Relaxed surfaces of GeZrTe (P4/nmm)

Miller indices refer to the conventional cell with roughly a = 3.9 Å, c = 8.6 Å. A slab's termination, or an adsorbate's site, needn't be the most stable one. Unless it was free, the lattice is the bulk crystal's, which may come from another functional.

A (001) slab (4 Ge, 4 Te and 4 Zr atoms), relaxed in r2SCAN+rVV10:
12
Lattice="3.7633 0 0 0 3.7633 0 0 0 31.5426" pbc="T T F"
Te 2.822 2.822 7.467
Zr 0.941 0.941 8.791
Ge 2.822 0.941 10.943
Ge 0.941 2.822 10.943
Zr 2.822 2.822 13.102
Te 0.941 0.941 14.375
Te 2.822 2.822 17.167
Zr 0.941 0.941 18.441
Ge 2.822 0.941 20.599
Ge 0.941 2.822 20.599
Zr 2.822 2.822 22.751
Te 0.941 0.941 24.076

A (102) slab (14 Ge, 14 Te and 14 Zr atoms), relaxed in r2SCAN+rVV10:
42
Lattice="3.7633 0 0 0 22.3996 0 0 0 26.3762" pbc="T T F"
Te 2.822 12.571 7.901
Te 2.822 3.984 8.043
Ge 2.822 0.316 8.173
Zr 2.822 20.03 8.471
Ge 2.822 8.766 8.64
Te 0.941 17.823 8.69
Zr 0.941 11.011 9.324
Zr 0.941 2.168 9.443
Ge 0.941 21.737 9.645
Zr 2.822 6.319 9.838
Ge 0.941 8.379 10.38
Zr 2.822 17.588 11.056
Te 0.941 4.627 11.208
Ge 2.822 20.441 11.155
Te 2.822 11.607 11.542
Te 0.941 15.338 11.554
Te 2.822 1.804 11.764
Ge 2.822 7.706 12.328
Ge 0.941 19.222 12.482
Zr 0.941 22.073 12.533
Zr 0.941 9.791 12.949
Zr 2.822 5.022 13.427
Zr 2.822 15.139 13.844
Ge 2.822 17.99 13.894
Ge 0.941 7.106 14.048
Te 0.941 13.009 14.612
Te 0.941 3.206 14.834
Te 2.822 21.874 14.822
Te 2.822 10.186 15.168
Ge 0.941 16.771 15.221
Zr 0.941 19.624 15.32
Ge 2.822 6.433 15.996
Zr 0.941 8.493 16.538
Ge 2.822 15.475 16.731
Zr 2.822 12.644 16.933
Zr 2.822 3.802 17.053
Ge 0.941 6.046 17.737
Te 2.822 19.389 17.686
Zr 0.941 17.182 17.906
Ge 0.941 14.497 18.203
Te 0.941 10.828 18.333
Te 0.941 2.242 18.475

A (102) slab (22 Ge, 22 Te and 22 Zr atoms), relaxed in r2SCAN+rVV10:
66
Lattice="3.7633 0 0 0 22.3996 0 0 0 32.8768" pbc="T T F"
Te 2.822 4.029 7.667
Ge 2.822 0.174 7.96
Te 2.822 12.879 8.389
Ge 2.822 9.027 8.636
Zr 2.822 19.928 8.562
Zr 0.941 2.172 9.015
Te 0.941 17.745 8.977
Zr 2.822 6.443 9.527
Ge 0.941 21.748 9.539
Zr 0.941 11.18 9.639
Ge 0.941 8.43 10.324
Te 0.941 4.643 10.71
Ge 2.822 20.57 11.196
Te 2.822 1.94 11.323
Zr 2.822 17.714 11.363
Te 2.822 11.519 11.927
Ge 2.822 7.534 12.149
Te 0.941 15.525 12.063
Zr 0.941 22.339 12.403
Ge 0.941 19.461 12.64
Zr 2.822 4.764 12.964
Zr 0.941 9.497 13.043
Ge 0.941 6.745 13.825
Te 0.941 2.842 14.189
Ge 2.822 18.338 14.168
Zr 2.822 15.515 14.388
Te 2.822 22.186 14.662
Te 0.941 13.357 15.132
Te 2.822 9.834 15.267
Zr 0.941 20.075 15.447
Ge 2.822 5.899 15.597
Ge 0.941 17.254 15.674
Zr 2.822 3.14 16.427
Zr 0.941 7.878 16.45
Ge 2.822 16.164 17.203
Ge 0.941 5.12 17.279
Zr 2.822 13.344 17.43
Te 0.941 1.184 17.609
Te 2.822 20.062 17.745
Te 0.941 11.233 18.215
Zr 0.941 17.903 18.489
Te 2.822 8.177 18.688
Ge 0.941 15.081 18.709
Ge 2.822 4.274 19.052
Zr 2.822 1.521 19.834
Zr 0.941 6.255 19.913
Ge 2.822 13.957 20.237
Zr 2.822 11.079 20.474
Ge 0.941 3.485 20.727
Te 2.822 17.893 20.813
Te 0.941 21.899 20.95
Zr 0.941 15.705 21.514
Te 0.941 9.079 21.554
Ge 0.941 12.849 21.681
Te 2.822 6.376 22.167
Ge 2.822 2.589 22.553
Zr 2.822 22.239 23.238
Zr 0.941 4.576 23.35
Ge 2.822 11.67 23.338
Zr 2.822 8.847 23.862
Te 2.822 15.673 23.9
Ge 0.941 1.992 24.241
Zr 0.941 13.491 24.315
Te 0.941 20.539 24.487
Ge 0.941 10.845 24.917
Te 0.941 6.99 25.21
